Relaxed structures: Pmn21 WTe2(001) on Fm-3m Ag(111)

6 cells of WTe2(001) on 19 of Ag(111), with [3-10] along [2-53]; the film is strained by +3.9% and +0.2% in the plane and −2.7% along its normal. The learned potential PET-MAD placed the film on the substrate, for up to three pairs of terminations. DFT then relaxed up to 6 Å on each side of the interface, with the rest of the substrate held and the rest of the film rigid, and the same atoms of each slab alone.

The interface (95 Ag, 48 Te and 24 W atoms), relaxed in r2SCAN+rVV10:
167
Lattice="-1.4434 -12.5005 0 10.1041 -7.5003 0 0 0 36" pbc="T T F"
Ag 8.662 -18.335 6.549
Ag 4.332 -15.835 6.549
Ag 7.218 -15.835 6.549
Ag 0.001 -13.335 6.549
Ag 2.888 -13.335 6.549
Ag 5.775 -13.335 6.549
Ag 8.662 -13.335 6.549
Ag 1.445 -10.835 6.549
Ag 4.332 -10.835 6.549
Ag 7.218 -10.835 6.549
Ag 0.001 -8.335 6.549
Ag 2.888 -8.335 6.549
Ag 5.775 -8.335 6.549
Ag 8.662 -8.335 6.549
Ag 1.445 -5.835 6.549
Ag 4.332 -5.835 6.549
Ag 7.218 -5.835 6.549
Ag 0.001 -3.334 6.549
Ag 2.888 -3.334 6.549
Ag 7.218 -17.505 8.908
Ag 2.888 -15.004 8.908
Ag 5.775 -15.004 8.908
Ag 8.662 -15.004 8.908
Ag 1.445 -12.504 8.908
Ag 4.332 -12.504 8.908
Ag 7.218 -12.504 8.908
Ag 0.001 -10.004 8.908
Ag 2.888 -10.004 8.908
Ag 5.775 -10.004 8.908
Ag 8.662 -10.004 8.908
Ag 1.445 -7.504 8.908
Ag 4.332 -7.504 8.908
Ag 7.218 -7.504 8.908
Ag 0.001 -5.004 8.908
Ag 2.888 -5.004 8.908
Ag 5.775 -5.004 8.908
Ag 1.445 -2.504 8.908
Ag 0.001 -0.004 8.908
Ag 5.774 -16.667 11.258
Ag 8.661 -16.667 11.258
Ag 1.443 -14.167 11.258
Ag 4.33 -14.167 11.258
Ag 7.217 -14.167 11.258
Ag 0 -11.667 11.258
Ag 2.887 -11.667 11.258
Ag 5.774 -11.667 11.258
Ag 8.661 -11.667 11.258
Ag 1.443 -9.167 11.258
Ag 4.33 -9.167 11.258
Ag 7.217 -9.167 11.258
Ag 0 -6.667 11.258
Ag 2.887 -6.667 11.258
Ag 5.774 -6.667 11.258
Ag 8.661 -6.667 11.258
Ag 1.443 -4.167 11.258
Ag 4.33 -4.167 11.258
Ag 0 -1.667 11.258
Ag 8.628 -18.351 13.616
Ag 4.296 -15.848 13.584
Ag 7.176 -15.841 13.618
Ag -0.038 -13.363 13.645
Ag 2.849 -13.357 13.585
Ag 8.603 -13.351 13.617
Ag 5.748 -13.345 13.613
Ag 7.197 -10.85 13.629
Ag 1.4 -10.836 13.586
Ag 4.318 -10.844 13.583
Ag -0.058 -8.329 13.615
Ag 2.871 -8.345 13.594
Ag 5.75 -8.348 13.604
Ag 8.657 -8.325 13.591
Ag 1.439 -5.853 13.599
Ag 4.293 -5.862 13.624
Ag 7.192 -5.835 13.56
Ag -0.008 -3.326 13.599
Ag 2.84 -3.371 13.666
Ag -0.03 -5.017 15.807
Ag 7.181 -17.499 15.933
Ag 2.839 -15.042 15.915
Ag 1.387 -12.528 15.898
Ag 4.305 -12.517 15.89
Ag -0.059 -10.017 15.943
Ag 2.85 -10.014 15.876
Ag 8.66 -9.996 15.881
Ag 1.399 -7.534 15.899
Ag 7.2 -7.526 15.856
Ag 5.722 -5.037 15.87
Ag 8.649 -19.979 16.049
Ag 5.717 -15.018 15.959
Ag 8.562 -15.02 16.034
Ag 5.731 -10.001 15.991
Ag 4.308 -7.562 16.023
Ag 7.139 -12.495 16.052
Ag 2.874 -5.082 16.089
Ag 1.443 -2.517 16.115
Te 2.797 -11.786 18.371
Te 7.114 -5.968 18.377
Te -0.126 -5.112 18.499
Te 4.072 -15.174 18.598
Te 8.404 -9.361 18.622
Te 1.168 -8.492 18.611
Te -0.831 -11.457 19.04
Te 7.781 -15.481 19.093
Te 6.415 -12.25 19.067
Te 4.876 -8.818 19.07
Te 3.478 -5.574 19.07
Te 1.983 -2.171 19.095
W 2.809 -13.543 20.412
W 1.518 -10.558 20.39
W 7.141 -7.744 20.41
W 5.854 -4.718 20.388
W 8.716 -11.339 20.464
W -0.075 -6.903 20.461
W 7.155 -17.85 20.552
W 5.582 -14.427 20.646
W 4.258 -11.165 20.562
W 1.371 -4.472 20.628
W 9.936 -8.659 20.67
W 2.684 -7.757 20.657
Te 6.564 -10.121 21.886
Te -0.619 -9.325 21.854
Te 3.74 -3.449 21.862
Te 7.917 -13.484 22.029
Te 0.719 -12.652 22.004
Te 5.038 -6.806 21.986
Te 5.875 -16.401 22.499
Te 2.972 -9.731 22.507
Te 4.359 -13.001 22.575
Te 8.691 -7.183 22.563
Te 1.481 -6.344 22.613
Te 0.101 -3.058 22.588
Te 8.884 -15.053 25.463
Te 1.666 -14.22 25.463
Te 7.44 -11.719 25.463
Te 0.223 -10.886 25.463
Te 5.997 -8.386 25.463
Te 4.553 -5.052 25.463
Te 6.679 -17.988 26.104
Te 5.236 -14.654 26.104
Te 3.793 -11.321 26.104
Te 9.566 -8.821 26.104
Te 2.349 -7.987 26.104
Te 0.906 -4.654 26.104
W 2.913 -15.659 27.405
W 8.687 -13.159 27.405
W 1.47 -12.326 27.405
W 7.244 -9.826 27.405
W 0.027 -8.992 27.405
W 5.8 -6.492 27.405
W 7.386 -15.703 27.618
W 5.942 -12.37 27.618
W -1.275 -11.536 27.618
W 4.499 -9.036 27.618
W 3.055 -5.703 27.618
W 1.612 -2.369 27.618
Te 5.061 -16.713 28.949
Te 3.618 -13.38 28.949
Te 9.391 -10.879 28.949
Te 2.174 -10.046 28.949
Te 7.948 -7.546 28.949
Te 0.731 -6.713 28.949
Te 8.634 -17.14 29.562
Te 7.191 -13.807 29.562
Te -0.026 -12.973 29.562
Te 5.747 -10.473 29.562
Te 4.304 -7.14 29.562
Te 2.861 -3.806 29.562

The strained slab of Pmn21 WTe2(001) alone (48 Te and 24 W atoms), relaxed in r2SCAN+rVV10:
72
Lattice="-1.4434 -12.5005 0 10.1041 -7.5003 0 0 0 25.6" pbc="T T F"
Te 3.688 -15.36 7.228
Te 9.46 -12.862 7.231
Te 2.243 -12.028 7.231
Te 8.018 -9.526 7.228
Te 0.801 -8.693 7.228
Te 6.574 -6.195 7.231
Te 7.332 -15.764 7.837
Te 5.889 -12.426 7.835
Te -1.329 -11.593 7.835
Te 4.445 -9.097 7.836
Te 3.002 -5.759 7.835
Te 1.558 -2.43 7.837
W 2.418 -13.932 9.164
W 8.192 -11.425 9.162
W 0.975 -10.592 9.162
W 6.749 -8.099 9.164
W -0.468 -7.265 9.164
W 5.305 -4.758 9.162
W 6.634 -18.057 9.393
W 5.19 -14.716 9.391
W 3.746 -11.389 9.393
W 9.52 -8.883 9.392
W 2.303 -8.05 9.392
W 0.86 -4.722 9.393
Te 8.94 -17.054 10.699
Te 7.496 -13.716 10.698
Te 0.279 -12.883 10.698
Te 6.053 -10.387 10.699
Te 4.61 -7.049 10.698
Te 3.166 -3.72 10.699
Te 5.366 -16.62 11.328
Te 3.921 -13.287 11.331
Te 9.696 -10.786 11.328
Te 2.479 -9.953 11.328
Te 8.252 -7.454 11.331
Te 1.034 -6.621 11.331
Te 8.383 -15.312 14.249
Te 6.939 -11.979 14.249
Te -0.278 -11.145 14.249
Te 5.496 -8.645 14.249
Te 4.053 -5.312 14.249
Te 2.609 -1.978 14.249
Te 4.735 -14.914 14.89
Te 3.292 -11.58 14.89
Te 9.066 -9.08 14.89
Te 1.849 -8.247 14.89
Te 7.622 -5.746 14.89
Te 0.405 -4.913 14.89
W 8.187 -13.418 16.191
W 0.969 -12.585 16.191
W 6.743 -10.085 16.191
W -0.474 -9.252 16.191
W 5.3 -6.751 16.191
W 3.856 -3.418 16.191
W 8.328 -19.296 16.404
W 6.885 -15.963 16.404
W 5.441 -12.629 16.404
W 3.998 -9.296 16.404
W 2.555 -5.962 16.404
W 1.111 -2.629 16.404
Te 3.117 -13.639 17.735
Te 8.891 -11.139 17.735
Te 1.674 -10.305 17.735
Te 7.447 -7.805 17.735
Te 0.23 -6.972 17.735
Te 6.004 -4.472 17.735
Te 8.134 -17.399 18.348
Te 6.69 -14.066 18.348
Te 5.247 -10.732 18.348
Te 3.803 -7.399 18.348
Te 2.36 -4.066 18.348
Te 0.916 -0.732 18.348
